Relaxed structures from a DFT study of SiMe3(NHSiMe3) adsorbed on hydroxylated wurtzite ZnO(10-10), with 3.0 terminal OH, 3.0 bridging OH and 3.0 H2O per nm²

They can include metastable forms and reference structures, such as a clean host or a free molecule. Learned potentials proposed many of the starting structures, and made any amorphous part.

A slab (C6H51NO80Si2Zn64), relaxed in r2SCAN+rVV10 with the first 88 atoms held:
204
Lattice="12.9027 0 0 0 10.3924 0 0 0 38" pbc="T T F"
H 1.854 4.167 5.003
H 8.318 4.17 5.008
H 1.847 9.373 5
H 8.319 9.37 5.009
H 6.069 4.037 5.57
H 12.515 4.037 5.569
H 6.075 9.238 5.571
H 12.517 9.236 5.568
O 1.286 4.003 5.761
O 5.088 4.026 5.765
O 7.744 4.007 5.762
O 11.533 4.026 5.764
O 1.282 9.206 5.76
O 5.092 9.226 5.764
O 7.747 9.205 5.763
O 11.533 9.224 5.76
H 4.942 3.122 6.176
H 11.389 3.121 6.174
H 4.946 8.321 6.171
H 11.388 8.32 6.169
H 1.544 2.453 6.562
H 7.999 2.456 6.565
H 1.546 7.647 6.561
H 8.002 7.651 6.565
O 4.84 1.925 7.349
O 11.291 1.925 7.347
Zn 1.596 5.087 7.326
Zn 8.048 5.091 7.327
O 4.841 7.121 7.347
O 11.292 7.121 7.347
Zn 1.595 10.286 7.326
Zn 8.048 10.287 7.33
Zn 4.858 0.016 7.388
Zn 11.307 0.016 7.384
O 1.598 1.899 7.387
O 8.049 1.902 7.389
Zn 4.857 5.213 7.388
Zn 11.308 5.212 7.388
O 1.599 7.095 7.386
O 8.051 7.097 7.39
Zn 3.285 2.573 8.286
Zn 6.37 2.577 8.334
Zn 9.738 2.574 8.288
Zn 12.822 2.575 8.333
O 3.223 4.545 8.29
O 9.675 4.546 8.292
Zn 3.287 7.769 8.285
Zn 6.372 7.772 8.333
Zn 9.739 7.77 8.288
Zn 12.823 7.772 8.332
O 3.223 9.742 8.289
O 9.676 9.742 8.292
O 0.008 4.541 8.365
O 6.46 4.542 8.366
O 0.007 9.737 8.365
O 6.46 9.737 8.367
O 3.217 1.942 10.145
O 9.669 1.943 10.146
O 3.217 7.139 10.144
O 9.669 7.139 10.147
O 0 1.941 10.18
O 6.451 1.942 10.181
Zn 0.002 5.164 10.217
Zn 3.221 5.161 10.169
Zn 6.453 5.164 10.218
Zn 9.673 5.161 10.171
O 0 7.138 10.18
O 6.451 7.138 10.181
Zn 0.001 10.359 10.217
Zn 3.221 10.357 10.169
Zn 6.452 10.36 10.218
Zn 9.673 10.357 10.171
Zn 1.617 2.58 11.08
Zn 4.825 2.575 11.082
Zn 8.068 2.58 11.08
Zn 11.278 2.576 11.082
O 1.624 4.546 11.136
O 4.824 4.545 11.131
O 8.075 4.546 11.136
O 11.277 4.545 11.132
Zn 1.617 7.777 11.079
Zn 4.826 7.771 11.081
Zn 8.068 7.777 11.08
Zn 11.279 7.772 11.082
O 1.623 9.742 11.136
O 4.824 9.74 11.131
O 8.075 9.743 11.136
O 11.276 9.74 11.132
O 1.601 1.964 12.954
O 4.845 1.962 12.959
O 8.047 1.961 12.952
O 11.297 1.958 12.953
Zn 1.608 5.19 12.989
Zn 4.844 5.183 12.985
Zn 8.057 5.189 12.99
Zn 11.291 5.183 12.985
O 1.597 7.159 12.95
O 4.844 7.155 12.956
O 8.046 7.158 12.953
O 11.293 7.154 12.955
Zn 1.609 10.388 12.987
Zn 4.844 10.382 12.982
Zn 8.059 10.384 12.991
Zn 11.293 10.378 12.983
Zn 3.22 2.587 13.876
Zn 6.452 2.58 13.923
Zn 9.67 2.582 13.871
Zn 12.9 2.579 13.914
O 0.002 4.556 13.926
O 3.222 4.559 13.905
O 6.453 4.559 13.935
O 9.672 4.554 13.901
Zn 3.217 7.78 13.87
Zn 6.449 7.775 13.92
Zn 9.667 7.775 13.878
Zn 12.898 7.776 13.911
O 9.675 9.747 13.897
O 0.005 9.753 13.924
O 3.223 9.753 13.9
O 6.45 9.754 13.931
O 3.216 1.963 15.727
O 9.674 1.957 15.712
Zn 3.302 5.199 15.75
O 9.659 7.143 15.723
O 3.208 7.165 15.721
Zn 3.299 10.39 15.74
Zn 9.757 10.384 15.744
O 0 1.962 15.791
O 6.448 1.965 15.803
Zn 6.385 5.187 15.797
Zn 9.747 5.178 15.752
Zn 12.829 5.184 15.784
O 6.442 7.162 15.8
O 12.893 7.156 15.786
Zn 6.393 10.383 15.792
Zn 12.832 10.383 15.782
Zn 4.818 2.64 16.698
Zn 11.268 2.624 16.706
O 1.619 4.519 16.69
O 4.827 4.548 16.74
O 8.068 4.497 16.699
O 11.284 4.534 16.735
Zn 1.613 7.705 16.747
Zn 4.813 7.843 16.695
Zn 11.261 7.819 16.697
O 1.621 9.714 16.688
O 8.076 9.7 16.672
O 11.289 9.727 16.728
O 4.829 9.755 16.743
Zn 1.621 2.513 16.753
Zn 8.087 2.491 16.771
Zn 8.075 7.705 16.766
H 1.662 5.072 17.514
H 8.127 5.064 17.518
H 1.668 10.262 17.513
H 8.151 10.294 17.482
H 4.707 0.533 17.882
H 11.211 0.54 17.916
H 11.19 5.729 17.912
H 4.705 5.783 17.952
O 8.44 1.341 18.267
O 1.936 1.439 18.328
O 4.559 1.431 18.324
O 11.047 1.439 18.326
O 1.903 6.633 18.325
O 8.387 6.586 18.309
O 11.04 6.632 18.323
O 4.537 6.691 18.328
H 10.047 1.428 18.477
H 3.566 1.45 18.498
H 10.057 6.636 18.512
H 3.548 6.692 18.507
H 6.154 4.273 18.989
H 7.879 1.465 19.061
H 1.363 1.604 19.081
H 1.318 6.797 19.069
H 7.819 6.768 19.062
H 7.733 9.12 19.424
H 5.967 9.244 19.458
H 9.059 3.682 19.626
H 5.891 1.591 19.935
C 5.942 4.36 20.059
C 6.86 9.133 20.081
H 4.891 4.093 20.201
H 6.044 5.413 20.325
N 6.71 1.628 20.544
H 6.791 8.162 20.581
C 8.853 3.691 20.7
Si 7.068 3.257 21.055
H 9.089 4.692 21.072
H 9.484 0.322 21.203
H 9.548 2.991 21.171
Si 7.02 0.115 21.343
C 8.765 0.152 22.009
H 4.781 10.176 22.356
H 9.015 9.593 22.483
C 5.808 10.191 22.732
H 8.908 0.935 22.757
C 6.747 3.486 22.885
H 5.703 3.278 23.132
H 6.964 4.513 23.191
H 5.997 9.227 23.213
H 5.867 0.573 23.5
H 7.369 2.828 23.496

A slab (C6H51NO80Si2Zn64), relaxed in r2SCAN+rVV10 with the first 88 atoms held:
204
Lattice="12.9027 0 0 0 10.3924 0 0 0 38" pbc="T T F"
H 1.854 4.167 5.003
H 8.318 4.17 5.008
H 1.847 9.373 5
H 8.319 9.37 5.009
H 6.069 4.037 5.57
H 12.515 4.037 5.569
H 6.075 9.238 5.571
H 12.517 9.236 5.568
O 1.286 4.003 5.761
O 5.088 4.026 5.765
O 7.744 4.007 5.762
O 11.533 4.026 5.764
O 1.282 9.206 5.76
O 5.092 9.226 5.764
O 7.747 9.205 5.763
O 11.533 9.224 5.76
H 4.942 3.122 6.176
H 11.389 3.121 6.174
H 4.946 8.321 6.171
H 11.388 8.32 6.169
H 1.544 2.453 6.562
H 7.999 2.456 6.565
H 1.546 7.647 6.561
H 8.002 7.651 6.565
O 4.84 1.925 7.349
O 11.291 1.925 7.347
Zn 1.596 5.087 7.326
Zn 8.048 5.091 7.327
O 4.841 7.121 7.347
O 11.292 7.121 7.347
Zn 1.595 10.286 7.326
Zn 8.048 10.287 7.33
Zn 4.858 0.016 7.388
Zn 11.307 0.016 7.384
O 1.598 1.899 7.387
O 8.049 1.902 7.389
Zn 4.857 5.213 7.388
Zn 11.308 5.212 7.388
O 1.599 7.095 7.386
O 8.051 7.097 7.39
Zn 3.285 2.573 8.286
Zn 6.37 2.577 8.334
Zn 9.738 2.574 8.288
Zn 12.822 2.575 8.333
O 3.223 4.545 8.29
O 9.675 4.546 8.292
Zn 3.287 7.769 8.285
Zn 6.372 7.772 8.333
Zn 9.739 7.77 8.288
Zn 12.823 7.772 8.332
O 3.223 9.742 8.289
O 9.676 9.742 8.292
O 0.008 4.541 8.365
O 6.46 4.542 8.366
O 0.007 9.737 8.365
O 6.46 9.737 8.367
O 3.217 1.942 10.145
O 9.669 1.943 10.146
O 3.217 7.139 10.144
O 9.669 7.139 10.147
O 0 1.941 10.18
O 6.451 1.942 10.181
Zn 0.002 5.164 10.217
Zn 3.221 5.161 10.169
Zn 6.453 5.164 10.218
Zn 9.673 5.161 10.171
O 0 7.138 10.18
O 6.451 7.138 10.181
Zn 0.001 10.359 10.217
Zn 3.221 10.357 10.169
Zn 6.452 10.36 10.218
Zn 9.673 10.357 10.171
Zn 1.617 2.58 11.08
Zn 4.825 2.575 11.082
Zn 8.068 2.58 11.08
Zn 11.278 2.576 11.082
O 1.624 4.546 11.136
O 4.824 4.545 11.131
O 8.075 4.546 11.136
O 11.277 4.545 11.132
Zn 1.617 7.777 11.079
Zn 4.826 7.771 11.081
Zn 8.068 7.777 11.08
Zn 11.279 7.772 11.082
O 1.623 9.742 11.136
O 4.824 9.74 11.131
O 8.075 9.743 11.136
O 11.276 9.74 11.132
O 1.599 1.963 12.951
O 4.844 1.961 12.957
O 8.047 1.962 12.952
O 11.295 1.959 12.953
Zn 1.607 5.191 12.989
Zn 4.843 5.183 12.985
Zn 8.058 5.191 12.99
Zn 11.29 5.184 12.985
O 1.598 7.159 12.952
O 4.843 7.155 12.956
O 8.047 7.16 12.953
O 11.293 7.156 12.957
Zn 1.609 10.387 12.987
Zn 4.842 10.381 12.983
Zn 8.059 10.385 12.991
Zn 11.292 10.379 12.983
Zn 3.218 2.586 13.874
Zn 6.45 2.58 13.921
Zn 9.669 2.585 13.87
Zn 12.9 2.581 13.911
O 0.001 4.559 13.928
O 3.221 4.558 13.902
O 6.454 4.558 13.933
O 9.671 4.557 13.904
Zn 3.218 7.779 13.875
Zn 6.448 7.777 13.919
Zn 9.667 7.778 13.878
Zn 12.9 7.775 13.915
O 0.004 9.752 13.923
O 3.222 9.751 13.9
O 6.451 9.755 13.929
O 9.674 9.75 13.899
O 3.21 1.961 15.721
O 9.669 1.964 15.714
Zn 3.3 5.195 15.747
O 9.658 7.148 15.724
O 3.212 7.16 15.726
Zn 3.299 10.388 15.742
Zn 9.755 10.391 15.745
O 6.446 1.968 15.8
O 12.899 1.964 15.786
Zn 6.384 5.188 15.793
Zn 9.748 5.185 15.753
Zn 12.829 5.186 15.788
O 6.443 7.16 15.796
O 12.896 7.158 15.793
Zn 6.387 10.385 15.79
Zn 12.835 10.383 15.78
Zn 1.618 2.511 16.749
Zn 4.813 2.638 16.702
Zn 11.27 2.631 16.7
O 1.618 4.517 16.69
O 4.828 4.546 16.735
O 8.069 4.51 16.705
O 11.282 4.541 16.742
Zn 4.817 7.83 16.707
Zn 11.261 7.824 16.696
O 1.62 9.711 16.689
O 4.83 9.741 16.735
O 8.074 9.706 16.671
O 11.288 9.732 16.726
Zn 8.078 2.502 16.765
Zn 1.619 7.704 16.755
Zn 8.071 7.712 16.761
H 1.667 5.069 17.515
H 8.114 5.065 17.528
H 1.663 10.264 17.512
H 8.146 10.279 17.491
H 4.694 0.531 17.88
H 11.222 0.543 17.907
H 4.727 5.743 17.928
H 11.173 5.739 17.923
O 1.909 1.432 18.323
O 4.543 1.433 18.303
O 8.447 1.361 18.262
O 11.048 1.44 18.318
O 1.925 6.628 18.328
O 4.575 6.648 18.333
O 8.366 6.632 18.331
O 11.024 6.644 18.328
H 10.041 1.426 18.441
H 3.555 1.448 18.482
H 3.59 6.659 18.518
H 10.041 6.656 18.518
H 6.464 3.676 18.959
H 8.004 1.492 19.12
H 1.335 1.602 19.075
H 1.344 6.789 19.076
H 7.78 6.827 19.068
H 6.347 9.811 19.179
H 9.481 3.773 19.508
H 7.792 9.106 19.915
C 6.271 3.958 19.999
H 6.178 5.047 20.029
C 6.761 9.419 20.112
H 5.298 3.54 20.268
H 6.181 8.531 20.382
C 9.282 4.05 20.548
H 9.307 5.141 20.604
H 4.591 1.362 20.765
H 8.751 1.354 21.113
N 7.776 1.635 21.06
Si 7.637 3.376 21.129
H 10.11 3.67 21.153
Si 6.713 0.313 21.474
C 4.977 0.951 21.698
H 4.322 0.128 21.995
H 4.913 1.718 22.474
C 7.294 3.98 22.867
H 7.245 5.072 22.901
H 8.345 9.547 22.95
C 7.318 9.905 23.054
H 6.344 3.597 23.247
H 6.699 9.047 23.328
H 8.079 3.661 23.557
H 7.297 0.22 23.887

A slab (C6H51NO80Si2Zn64), relaxed in r2SCAN+rVV10 with the first 88 atoms held:
204
Lattice="12.9027 0 0 0 10.3924 0 0 0 38" pbc="T T F"
H 1.854 4.167 5.003
H 8.318 4.17 5.008
H 1.847 9.373 5
H 8.319 9.37 5.009
H 6.069 4.037 5.57
H 12.515 4.037 5.569
H 6.075 9.238 5.571
H 12.517 9.236 5.568
O 1.286 4.003 5.761
O 5.088 4.026 5.765
O 7.744 4.007 5.762
O 11.533 4.026 5.764
O 1.282 9.206 5.76
O 5.092 9.226 5.764
O 7.747 9.205 5.763
O 11.533 9.224 5.76
H 4.942 3.122 6.176
H 11.389 3.121 6.174
H 4.946 8.321 6.171
H 11.388 8.32 6.169
H 1.544 2.453 6.562
H 7.999 2.456 6.565
H 1.546 7.647 6.561
H 8.002 7.651 6.565
O 4.84 1.925 7.349
O 11.291 1.925 7.347
Zn 1.596 5.087 7.326
Zn 8.048 5.091 7.327
O 4.841 7.121 7.347
O 11.292 7.121 7.347
Zn 1.595 10.286 7.326
Zn 8.048 10.287 7.33
Zn 4.858 0.016 7.388
Zn 11.307 0.016 7.384
O 1.598 1.899 7.387
O 8.049 1.902 7.389
Zn 4.857 5.213 7.388
Zn 11.308 5.212 7.388
O 1.599 7.095 7.386
O 8.051 7.097 7.39
Zn 3.285 2.573 8.286
Zn 6.37 2.577 8.334
Zn 9.738 2.574 8.288
Zn 12.822 2.575 8.333
O 3.223 4.545 8.29
O 9.675 4.546 8.292
Zn 3.287 7.769 8.285
Zn 6.372 7.772 8.333
Zn 9.739 7.77 8.288
Zn 12.823 7.772 8.332
O 3.223 9.742 8.289
O 9.676 9.742 8.292
O 0.008 4.541 8.365
O 6.46 4.542 8.366
O 0.007 9.737 8.365
O 6.46 9.737 8.367
O 3.217 1.942 10.145
O 9.669 1.943 10.146
O 3.217 7.139 10.144
O 9.669 7.139 10.147
O 0 1.941 10.18
O 6.451 1.942 10.181
Zn 0.002 5.164 10.217
Zn 3.221 5.161 10.169
Zn 6.453 5.164 10.218
Zn 9.673 5.161 10.171
O 0 7.138 10.18
O 6.451 7.138 10.181
Zn 0.001 10.359 10.217
Zn 3.221 10.357 10.169
Zn 6.452 10.36 10.218
Zn 9.673 10.357 10.171
Zn 1.617 2.58 11.08
Zn 4.825 2.575 11.082
Zn 8.068 2.58 11.08
Zn 11.278 2.576 11.082
O 1.624 4.546 11.136
O 4.824 4.545 11.131
O 8.075 4.546 11.136
O 11.277 4.545 11.132
Zn 1.617 7.777 11.079
Zn 4.826 7.771 11.081
Zn 8.068 7.777 11.08
Zn 11.279 7.772 11.082
O 1.623 9.742 11.136
O 4.824 9.74 11.131
O 8.075 9.743 11.136
O 11.276 9.74 11.132
O 1.597 1.963 12.952
O 4.845 1.961 12.959
O 8.046 1.963 12.952
O 11.293 1.96 12.954
Zn 1.607 5.19 12.988
Zn 4.843 5.183 12.984
Zn 8.057 5.191 12.99
Zn 11.29 5.185 12.984
O 1.599 7.159 12.951
O 4.844 7.155 12.957
O 8.044 7.16 12.954
O 11.292 7.156 12.955
Zn 1.605 10.387 12.986
Zn 4.843 10.38 12.982
Zn 8.057 10.386 12.99
Zn 11.29 10.381 12.983
Zn 3.217 2.584 13.872
Zn 6.452 2.581 13.922
Zn 9.667 2.586 13.874
Zn 12.897 2.58 13.913
O 0.001 4.557 13.925
O 3.221 4.556 13.901
O 6.452 4.56 13.935
O 9.671 4.559 13.902
Zn 3.219 7.776 13.876
Zn 6.447 7.775 13.926
Zn 9.667 7.781 13.875
Zn 12.899 7.777 13.911
O 3.22 9.749 13.893
O 0.001 9.754 13.924
O 6.451 9.753 13.93
O 9.672 9.753 13.901
Zn 9.753 0.002 15.747
O 3.207 1.954 15.721
O 9.663 1.966 15.718
Zn 3.297 5.192 15.744
Zn 9.75 5.191 15.75
O 3.212 7.157 15.727
O 9.662 7.155 15.72
Zn 3.29 10.381 15.733
O 6.449 1.963 15.801
O 12.896 1.964 15.789
Zn 6.383 5.191 15.795
Zn 12.829 5.187 15.782
O 6.441 7.165 15.808
O 12.895 7.159 15.785
Zn 6.387 10.381 15.79
Zn 12.828 10.384 15.781
Zn 1.616 2.51 16.75
Zn 4.813 2.622 16.687
Zn 11.263 2.632 16.703
O 1.617 4.514 16.687
O 4.827 4.529 16.732
O 8.069 4.515 16.692
O 11.283 4.542 16.735
Zn 4.81 7.826 16.726
Zn 11.264 7.83 16.696
O 1.615 9.708 16.687
O 4.821 9.741 16.73
O 8.071 9.717 16.685
O 11.283 9.737 16.73
Zn 8.076 2.507 16.78
Zn 1.614 7.7 16.752
Zn 8.078 7.718 16.762
H 1.659 5.071 17.511
H 8.123 5.07 17.514
H 1.663 10.258 17.511
H 8.154 10.307 17.494
H 4.692 0.513 17.868
H 11.207 0.552 17.923
H 4.694 5.7 17.884
H 11.193 5.744 17.913
O 1.928 1.432 18.323
O 4.545 1.413 18.31
O 8.438 1.383 18.289
O 11.047 1.454 18.328
O 1.898 6.617 18.323
O 4.548 6.599 18.312
O 8.415 6.64 18.318
O 11.053 6.648 18.324
H 3.552 1.436 18.487
H 10.048 1.448 18.49
H 3.566 6.618 18.506
H 10.069 6.665 18.517
H 6.362 9.08 18.882
H 7.865 1.449 19.079
H 1.357 1.598 19.078
H 1.309 6.776 19.065
H 7.833 6.784 19.069
H 6.16 4.126 19.39
H 7.923 4.101 19.569
H 5.846 1.353 19.899
C 5.986 8.962 19.904
H 4.921 9.208 19.882
H 9.121 9.754 19.97
C 6.979 4.172 20.116
H 6.058 7.905 20.168
N 6.628 1.307 20.555
H 6.941 5.157 20.588
C 8.747 9.656 20.993
Si 6.925 10.064 21.082
H 8.925 8.626 21.316
Si 6.864 2.81 21.393
H 9.349 10.308 21.628
H 9.308 2.52 21.671
H 4.501 3.233 22.008
C 8.469 2.715 22.343
C 5.446 3.181 22.555
C 6.317 9.781 22.831
H 8.665 3.662 22.852
H 5.244 9.972 22.907
H 8.46 1.933 23.105
H 5.585 4.137 23.065
H 6.497 8.75 23.146
H 5.343 2.406 23.318
H 6.82 0.042 23.548
